Relaxed point defects in SbAsLi6 (I41/amd)

Each is one defect in a periodic cell, named by the atoms that it adds and removes. Nearby atoms may have rearranged, and its site needn't be the most stable one. Unless it was free, the lattice is the bulk crystal's, which may come from another functional.

Sb in place of one Li atom (As24Li143Sb25, charge +2), relaxed in r2SCAN:
192
Lattice="-9.4752 -9.4752 -6.3946 9.4752 -9.4752 -6.3946 6.3168 -6.3168 12.7893" pbc="T T T"
Li 1.816 -17.281 -11.259
Sb 0.002 -18.948 -9.775
Sb 0.007 -15.753 -9.623
Li -3.203 -15.739 -9.381
Li 3.208 -15.698 -9.382
Li -4.741 -14.045 -8.001
Li -1.595 -14.037 -7.992
Li 1.599 -14.025 -7.991
Li 4.751 -14.039 -7.992
Li 1.609 -20.407 -7.931
Li 1.618 -17.499 -7.937
Li 0.012 -15.704 -6.557
Sb -3.158 -15.784 -6.399
Sb 3.161 -15.786 -6.4
As -0.001 -12.654 -6.409
As 6.307 -12.651 -6.413
Sb -3.167 -9.481 -6.4
Sb 3.166 -9.48 -6.398
Li -3.147 -12.644 -6.19
Li 3.158 -12.631 -6.185
Li 3.206 -18.959 -6.122
Li -7.672 -11.15 -4.866
Li 7.666 -11.142 -4.856
Li 7.673 -7.802 -4.872
Li 4.917 -20.543 -4.782
Li -1.418 -17.351 -4.789
Li 1.421 -17.354 -4.791
Li 4.906 -17.357 -4.789
Li -1.416 -14.199 -4.781
Li 1.425 -14.196 -4.78
Li 4.892 -14.221 -4.808
Li 7.708 -14.245 -4.816
Li -4.885 -11.078 -4.822
Li -1.402 -11.07 -4.813
Li 1.405 -11.066 -4.813
Li 4.891 -11.07 -4.807
Li -4.882 -7.875 -4.82
Li -1.41 -7.889 -4.818
Li 1.405 -7.888 -4.817
Li 4.879 -7.87 -4.829
Li 3.157 -15.793 -3.403
Li -3.066 -9.483 -3.427
Li 3.065 -9.47 -3.421
Sb 3.155 -18.941 -3.204
As 0.002 -15.78 -3.205
As 6.312 -15.779 -3.199
Sb 9.471 -12.676 -3.217
Sb -3.17 -12.623 -3.199
Sb 3.174 -12.62 -3.198
As -6.336 -9.49 -3.24
As -0.001 -9.476 -3.208
As 6.339 -9.457 -3.237
Sb -3.171 -6.331 -3.207
Sb 3.169 -6.33 -3.208
Li 6.319 -18.932 -2.989
Li 6.265 -12.735 -2.972
Li 0.004 -12.624 -2.969
Li -0.006 -6.344 -2.998
Li 4.715 -23.5 -1.61
Li 4.727 -20.673 -1.62
Li -1.579 -17.195 -1.599
Li 1.568 -17.197 -1.604
Li 4.738 -17.201 -1.602
Li 7.896 -17.201 -1.595
Li -1.573 -14.379 -1.598
Li 1.58 -14.376 -1.597
Li 4.714 -14.395 -1.577
Li 7.878 -14.403 -1.58
Li -4.731 -10.901 -1.585
Li -1.576 -10.888 -1.593
Li 1.58 -10.888 -1.592
Li 4.74 -10.898 -1.594
Li -4.745 -8.059 -1.603
Li -1.579 -8.064 -1.595
Li 1.576 -8.06 -1.596
Li 4.737 -8.053 -1.592
Li -1.596 -4.596 -1.628
Li 1.587 -4.595 -1.626
Li 7.856 -10.93 -1.541
Li 7.872 -8.017 -1.535
Li 3.135 -18.93 -0.238
Li 9.465 -12.713 -0.158
Li -3.142 -12.645 -0.222
Li 3.15 -12.635 -0.206
Li -3.171 -6.334 -0.23
Li 3.164 -6.318 -0.228
As 3.142 -22.089 -0.034
Sb 6.317 -18.951 -0.007
As -3.152 -15.789 0.021
As 3.147 -15.8 0.003
As 9.486 -15.781 -0.001
Sb 0.002 -12.627 0
Sb 6.311 -12.642 0.001
As -3.177 -9.472 -0.002
As 3.179 -9.472 -0.009
As 9.475 -9.476 0.028
Sb 0 -6.313 -0.003
As 3.171 -3.18 -0.027
Li 6.335 -22.014 0.133
Li -0.015 -3.258 0.136
Li 0 -15.794 0.217
Li 6.294 -15.804 0.231
Li 0.002 -9.479 0.216
Li 6.269 -9.468 0.271
Li 1.736 -20.525 1.577
Li 4.552 -20.506 1.564
Li 8.087 -20.497 1.568
Li 1.741 -17.376 1.596
Li 4.552 -17.374 1.588
Li 8.074 -17.364 1.583
Li 10.886 -17.372 1.598
Li -4.574 -14.198 1.595
Li -1.726 -14.196 1.592
Li 1.743 -14.215 1.599
Li 4.562 -14.217 1.597
Li 8.05 -14.228 1.612
Li 10.899 -14.224 1.613
Li -1.747 -11.053 1.6
Li 4.565 -11.062 1.605
Li 8.047 -11.068 1.608
Li 10.89 -11.067 1.607
Li 1.756 -11.045 1.59
Li -1.758 -7.898 1.582
Li 1.763 -7.9 1.582
Li 4.564 -7.879 1.604
Li 1.764 -4.758 1.575
Li 4.579 -4.743 1.59
Li 6.308 -18.865 2.97
Li 0.027 -12.615 2.967
Li 6.298 -12.643 2.986
Li 12.625 -12.626 2.988
Li 0.009 -6.403 2.967
Li 6.315 -6.313 2.987
As 3.163 -18.969 3.188
As 9.481 -18.963 3.191
Sb -0.009 -15.796 3.208
Sb 6.312 -15.802 3.198
Sb 12.649 -15.798 3.207
As -3.151 -12.646 3.218
As 3.16 -12.631 3.19
As 9.468 -12.636 3.184
Sb 0.005 -9.46 3.182
Sb 6.316 -9.466 3.191
As 3.158 -6.299 3.195
Li -3.152 -15.79 3.267
Li 3.165 -15.787 3.403
Li 9.465 -15.788 3.415
Li 3.167 -9.472 3.409
Li 9.465 -9.468 3.417
Li 3.207 -3.223 3.421
Li 1.596 -17.552 4.776
Li 4.732 -17.539 4.795
Li 7.899 -17.539 4.796
Li 11.044 -17.548 4.778
Li -1.543 -14.024 4.781
Li 1.595 -14.033 4.775
Li 4.735 -14.046 4.791
Li 7.891 -14.045 4.788
Li 11.035 -14.034 4.779
Li -1.559 -11.196 4.765
Li 1.594 -11.21 4.778
Li 4.74 -11.215 4.786
Li 7.888 -11.22 4.781
Li 11.039 -11.211 4.778
Li 1.594 -7.721 4.792
Li 4.741 -7.724 4.797
Li 1.6 -4.92 4.814
Li 4.753 -4.915 4.812
Li 0.075 -15.795 6.145
Li 12.564 -15.788 6.148
Li 6.314 -15.783 6.17
Li 0.025 -9.463 6.151
Li 6.321 -9.478 6.155
Sb -3.156 -15.79 6.388
As 0.02 -12.609 6.365
As 6.315 -12.627 6.386
Sb 3.164 -9.465 6.388
Sb 9.468 -9.478 6.388
Sb 3.163 -3.164 6.4
Li 3.181 -12.618 6.586
Li 9.443 -12.609 6.59
Li 3.175 -6.33 6.621
Li 4.905 -11.051 7.991
Li 7.721 -11.05 7.993
Li 1.43 -11.044 7.967
Li 4.904 -7.915 7.982
Li 7.74 -7.916 7.982
Li 3.149 -9.474 9.359
Li 9.486 -9.486 9.364
As 6.314 -9.47 9.61
Li 4.713 -8.084 11.18
Li 7.921 -8.087 11.177

As in place of one Li atom (As25Li143Sb24, charge +2), loosely relaxed in r2SCAN:
192
Lattice="-9.4752 -9.4752 -6.3946 9.4752 -9.4752 -6.3946 6.3168 -6.3168 12.7893" pbc="T T T"
Li 1.8 -17.31 -11.23
Sb 0.011 -15.794 -9.641
Li 3.19 -15.717 -9.376
Li 1.534 -20.346 -8.01
Li 1.547 -17.563 -8.018
Li -4.733 -14.052 -8.009
Li -1.593 -14.051 -7.998
Li 1.594 -14.035 -7.992
Li 4.743 -14.044 -7.998
Li 0.014 -15.765 -6.583
Sb -3.149 -15.798 -6.414
Sb 3.152 -15.801 -6.416
As -0.002 -12.652 -6.422
As 6.304 -12.645 -6.42
Sb 9.476 -9.478 -6.361
Li 3.144 -18.958 -6.152
Li -3.142 -12.649 -6.203
Li 3.153 -12.631 -6.194
Li 4.902 -20.536 -4.803
Li -1.413 -17.355 -4.79
Li 1.417 -17.357 -4.792
Li 4.896 -17.369 -4.81
Li -1.411 -14.211 -4.803
Li 1.42 -14.207 -4.801
Li 4.889 -14.22 -4.819
Li 7.704 -14.235 -4.826
Li -7.687 -11.126 -4.846
Li -4.888 -11.085 -4.839
Li -1.405 -11.069 -4.821
Li 1.405 -11.065 -4.819
Li 4.891 -11.074 -4.816
Li 7.675 -11.115 -4.83
Li -4.89 -7.873 -4.826
Li -1.412 -7.89 -4.823
Li 1.403 -7.889 -4.823
Li 4.883 -7.868 -4.84
Li 7.686 -7.831 -4.844
As 9.474 -9.478 -3.518
Li 3.156 -15.794 -3.418
Li -3.08 -9.486 -3.434
Li 3.077 -9.469 -3.427
As -6.342 -9.499 -3.266
As 6.34 -9.453 -3.26
Sb 3.161 -18.943 -3.205
As 0.002 -15.779 -3.204
As 6.315 -15.778 -3.212
Sb -3.17 -12.625 -3.21
Sb 3.171 -12.622 -3.21
Sb 9.465 -12.637 -3.243
As -0.002 -9.477 -3.22
Sb -3.172 -6.331 -3.214
Sb 3.166 -6.332 -3.215
Li 6.312 -18.935 -2.998
Li -6.282 -12.657 -2.978
Li 6.278 -12.715 -2.975
Li 0.005 -12.637 -2.983
Li -0.008 -6.341 -3.005
Li 6.282 -6.306 -2.98
Li 4.708 -23.502 -1.611
Li 4.729 -20.682 -1.625
Li -1.58 -17.199 -1.609
Li 1.574 -17.202 -1.611
Li 4.738 -17.199 -1.609
Li 7.895 -17.204 -1.606
Li -1.579 -14.38 -1.606
Li 1.584 -14.376 -1.606
Li 4.719 -14.389 -1.589
Li 7.881 -14.394 -1.587
Li -4.743 -10.898 -1.589
Li -1.575 -10.889 -1.61
Li 1.577 -10.889 -1.608
Li 4.749 -10.896 -1.599
Li 7.922 -10.867 -1.62
Li -4.757 -8.063 -1.606
Li -1.581 -8.066 -1.608
Li 1.574 -8.061 -1.607
Li 4.739 -8.055 -1.587
Li 7.941 -8.081 -1.612
Li -1.599 -4.593 -1.63
Li 1.583 -4.593 -1.629
Li 3.145 -18.94 -0.241
Li 9.461 -12.654 -0.186
Li -3.149 -12.634 -0.241
Li 3.154 -12.629 -0.22
Li -3.174 -6.339 -0.238
Li 3.159 -6.318 -0.232
Sb 6.317 -18.953 -0.014
As 3.149 -15.798 -0.002
As 9.488 -15.781 -0.014
Sb -0.003 -12.627 -0.012
Sb 6.321 -12.631 -0.018
As -3.173 -9.479 -0.015
As 3.168 -9.476 -0.021
Sb -0.005 -6.316 -0.011
As 3.168 -3.176 -0.035
Li 6.328 -22.022 0.146
As 9.475 -9.477 0.052
Li -0.018 -3.254 0.144
Li 0.005 -15.794 0.197
Li 6.299 -15.796 0.219
Li 0.001 -9.484 0.203
Li 6.327 -9.467 0.244
Li 1.743 -20.532 1.578
Li 4.553 -20.52 1.565
Li 8.083 -20.511 1.562
Li 1.742 -17.38 1.588
Li 4.556 -17.373 1.579
Li 8.071 -17.363 1.573
Li 10.883 -17.378 1.589
Li -4.589 -14.19 1.568
Li -1.728 -14.193 1.569
Li 1.743 -14.212 1.588
Li 4.567 -14.21 1.582
Li 8.056 -14.216 1.592
Li 10.893 -14.21 1.594
Li -1.751 -11.058 1.589
Li 4.574 -11.054 1.585
Li 8.051 -11.065 1.605
Li 10.886 -11.066 1.604
Li 1.753 -11.05 1.579
Li -1.76 -7.902 1.571
Li 1.758 -7.903 1.572
Li 4.568 -7.889 1.584
Li 1.762 -4.748 1.569
Li 4.575 -4.744 1.581
Li 6.31 -18.863 2.966
Li 0.018 -12.62 2.955
Li 6.303 -12.64 2.97
Li 12.624 -12.627 2.974
Li 0.004 -6.408 2.955
Li 6.314 -6.316 2.97
As 3.169 -18.968 3.183
As 9.472 -18.967 3.183
Li -3.159 -15.788 3.18
Sb -0.018 -15.796 3.203
Sb 6.314 -15.797 3.183
Sb 12.65 -15.799 3.204
As -3.158 -12.657 3.209
As 3.16 -12.631 3.177
As 9.469 -12.636 3.185
Sb 0 -9.467 3.173
Sb 6.31 -9.466 3.188
As 3.15 -6.304 3.184
Li 3.171 -15.784 3.389
Li 9.459 -15.778 3.405
Li 3.165 -9.479 3.397
Li 9.468 -9.473 3.399
Li 1.596 -17.55 4.769
Li 4.734 -17.539 4.783
Li 7.897 -17.538 4.785
Li 11.039 -17.547 4.769
Li -1.546 -14.025 4.779
Li 1.593 -14.036 4.764
Li 4.735 -14.044 4.78
Li 7.889 -14.042 4.781
Li 11.039 -14.037 4.773
Li -1.568 -11.206 4.759
Li 1.588 -11.217 4.768
Li 4.735 -11.219 4.775
Li 7.889 -11.22 4.775
Li 11.043 -11.214 4.773
Li 1.587 -7.725 4.779
Li 4.734 -7.726 4.786
Li 1.593 -4.908 4.8
Li 4.74 -4.909 4.795
Li 0.017 -9.47 6.142
Li 6.315 -9.485 6.14
Li 0.084 -15.787 6.155
Li 6.313 -15.784 6.161
Li 12.55 -15.797 6.159
Sb 3.153 -15.794 6.38
Sb 9.478 -15.796 6.385
As 0.012 -12.62 6.36
As 6.312 -12.625 6.381
As 12.622 -12.622 6.359
Sb 3.155 -9.473 6.375
Sb 9.471 -9.481 6.379
As 6.315 -6.316 6.4
Sb 3.149 -3.148 6.375
Li 3.174 -12.624 6.58
Li 9.447 -12.613 6.579
Li 3.159 -6.325 6.598
Li 1.421 -11.052 7.964
Li 4.898 -11.052 7.982
Li 7.722 -11.05 7.983
Li 4.891 -7.922 7.961
Li 7.742 -7.923 7.962
Li 3.146 -9.478 9.354
Li 9.484 -9.488 9.359
As 6.31 -9.464 9.604
Li 4.707 -8.087 11.178
Li 7.922 -8.089 11.176

One Li vacancy (As24Li143Sb24, charge -1), relaxed in r2SCAN:
191
Lattice="-9.4752 -9.4752 -6.3946 9.4752 -9.4752 -6.3946 6.3168 -6.3168 12.7893" pbc="T T T"
Li 1.624 -17.481 -11.065
Sb 0.001 -15.708 -9.572
Li 3.135 -15.825 -9.375
Li 1.492 -20.298 -8.096
Li 1.494 -17.596 -8.089
Li -4.736 -14.046 -7.985
Li -1.584 -14.029 -7.981
Li 1.584 -14.031 -7.982
Li 4.736 -14.047 -7.982
Li -0.002 -15.825 -6.632
Sb -3.149 -15.8 -6.399
Sb 3.151 -15.8 -6.396
As -0.002 -12.615 -6.379
As 6.333 -12.622 -6.375
Sb -3.159 -9.469 -6.386
Sb 3.161 -9.473 -6.384
As 0.003 -18.952 -6.344
Li 3.086 -18.949 -6.238
Li -3.163 -12.626 -6.169
Li 3.163 -12.629 -6.169
Li 4.892 -20.515 -4.81
Li -1.411 -17.372 -4.783
Li 1.413 -17.368 -4.784
Li 4.892 -17.387 -4.804
Li -1.41 -14.218 -4.8
Li 1.408 -14.219 -4.799
Li 4.91 -14.209 -4.792
Li 7.73 -14.214 -4.788
Li -4.921 -11.051 -4.791
Li 4.923 -11.055 -4.79
Li -1.416 -11.047 -4.784
Li 1.415 -11.048 -4.786
Li -4.922 -7.894 -4.79
Li -1.413 -7.896 -4.784
Li 1.415 -7.899 -4.783
Li 4.923 -7.898 -4.787
Li -7.854 -10.94 -4.67
Li 7.853 -10.941 -4.673
Li 7.854 -8.009 -4.668
Li 3.163 -22.11 -3.414
Li 3.165 -15.788 -3.414
Li -3.198 -9.471 -3.405
Li 3.197 -9.478 -3.405
Sb 3.16 -18.956 -3.191
As 0 -15.792 -3.183
As 6.308 -15.806 -3.197
Sb 9.476 -12.716 -3.182
Sb -3.154 -12.637 -3.192
Sb 3.153 -12.638 -3.192
As -6.237 -9.473 -3.168
As 0.001 -9.475 -3.191
As 6.239 -9.475 -3.164
Sb -3.153 -6.309 -3.189
Sb 3.152 -6.311 -3.187
Li 0.01 -18.957 -2.992
Li 6.308 -18.956 -2.979
Li -6.346 -12.6 -2.99
Li 0 -12.641 -2.986
Li 6.346 -12.594 -2.986
Li 0.001 -6.307 -2.97
Li 6.346 -6.349 -2.981
Li 7.987 -10.827 -1.696
Li 7.987 -8.124 -1.697
Li 4.744 -23.518 -1.599
Li 4.742 -20.707 -1.58
Li -1.578 -17.208 -1.598
Li 1.584 -17.206 -1.594
Li 4.737 -17.203 -1.596
Li 7.891 -17.208 -1.594
Li -1.582 -14.383 -1.595
Li 1.581 -14.381 -1.597
Li 4.75 -14.373 -1.601
Li 7.896 -14.393 -1.592
Li -4.726 -10.888 -1.585
Li -1.578 -10.886 -1.6
Li 1.577 -10.89 -1.597
Li 4.724 -10.892 -1.583
Li -4.722 -8.057 -1.581
Li -1.577 -8.064 -1.595
Li 1.578 -8.066 -1.596
Li 4.723 -8.062 -1.58
Li -1.572 -4.558 -1.583
Li 1.574 -4.559 -1.58
Li 3.165 -18.95 -0.205
Li -3.161 -12.631 -0.208
Li 3.157 -12.638 -0.21
Li 9.481 -12.595 -0.241
Li -3.151 -6.314 -0.201
Li 3.154 -6.317 -0.202
As 3.174 -22.119 0.027
Sb 0.005 -18.951 0.004
Sb 6.315 -18.945 0.008
As 3.16 -15.787 0.004
As 9.476 -15.809 0.01
Sb -0.001 -12.636 0.005
Sb 6.33 -12.628 -0.002
Sb 12.623 -12.626 -0.01
As -3.137 -9.476 0.008
As 3.137 -9.482 0.012
Sb 0.002 -6.321 0.006
As 3.144 -3.146 0.021
Li 0.002 -15.79 0.217
Li 6.32 -15.793 0.221
Li 0 -9.474 0.222
Li 6.39 -9.48 0.153
Li 6.319 -22.149 0.259
Li 0.001 -3.116 0.255
Li 1.754 -20.535 1.614
Li 4.571 -20.525 1.609
Li 8.063 -20.525 1.612
Li 1.746 -17.365 1.604
Li 4.57 -17.368 1.608
Li 8.066 -17.372 1.61
Li 10.891 -17.371 1.608
Li -4.576 -14.209 1.597
Li -1.75 -14.213 1.601
Li 1.747 -14.214 1.607
Li 4.574 -14.209 1.602
Li 8.073 -14.21 1.597
Li 10.887 -14.209 1.593
Li -1.748 -11.052 1.605
Li 1.744 -11.058 1.608
Li 8.069 -11.059 1.61
Li 10.89 -11.06 1.611
Li 4.583 -11.047 1.591
Li -1.746 -7.898 1.609
Li 1.745 -7.901 1.61
Li 4.585 -7.914 1.588
Li 1.747 -4.741 1.605
Li 4.568 -4.736 1.603
Li 6.317 -18.964 2.994
Li -0.007 -12.636 2.988
Li 6.321 -12.634 2.985
Li -0.001 -6.302 2.989
Li 6.311 -6.316 2.98
As 3.146 -18.931 3.207
As 9.488 -18.936 3.209
Sb -0.001 -15.787 3.2
Sb 6.318 -15.791 3.201
Sb 12.635 -15.79 3.201
As -3.162 -12.623 3.186
As 3.157 -12.634 3.206
As 9.483 -12.643 3.215
Sb -0.001 -9.479 3.21
Sb 6.319 -9.482 3.203
As 3.169 -6.335 3.199
Li 3.151 -15.792 3.423
Li 9.489 -15.789 3.418
Li 3.16 -9.481 3.414
Li 1.561 -17.526 4.817
Li 4.736 -17.531 4.802
Li 7.9 -17.532 4.803
Li 11.073 -17.527 4.816
Li 1.562 -14.054 4.816
Li 11.074 -14.057 4.819
Li -1.589 -14.045 4.796
Li 4.737 -14.048 4.802
Li 7.9 -14.049 4.802
Li -1.589 -11.228 4.812
Li 1.571 -11.228 4.811
Li 4.737 -11.224 4.801
Li 7.903 -11.225 4.804
Li 11.066 -11.229 4.81
Li 1.58 -7.735 4.8
Li 4.739 -7.734 4.799
Li 1.582 -4.92 4.803
Li 4.729 -4.898 4.791
Li -0.065 -15.793 6.228
Li 6.318 -15.793 6.189
Li 12.7 -15.793 6.225
Li -0.005 -9.472 6.192
Li 6.317 -9.479 6.187
As -0.018 -12.64 6.415
As 6.318 -12.637 6.398
Sb 3.159 -9.48 6.402
As 6.315 -6.319 6.398
Li 3.155 -12.639 6.622
Li 9.485 -12.644 6.621
Li 3.158 -6.317 6.613
Li 1.405 -11.058 8.005
Li 4.907 -11.057 8
Li 7.731 -11.056 7.996
Li 4.903 -7.896 7.997
Li 7.731 -7.896 7.998
Li 3.157 -9.478 9.385
Li 9.478 -9.476 9.384
As 6.32 -9.478 9.582
Li 6.313 -6.315 9.81
Li 4.745 -8.063 11.191
Li 7.89 -8.061 11.189
Sb 6.317 -6.316 12.732
